Relaxed crystal structures

Ti6In2N (P4/mmm), relaxed in r2SCAN:
{"group": "P4/mmm", "cell": {"a": 4.149, "c": 8.557}, "sites": [["Ti", "2e", 0, 0.5, 0.5], ["Ti", "2f", 0, 0.5, 0], ["Ti", "2g", 0, 0, 0.2482], ["In", "2h", 0.5, 0.5, 0.2515], ["N", "1a", 0, 0, 0]]}
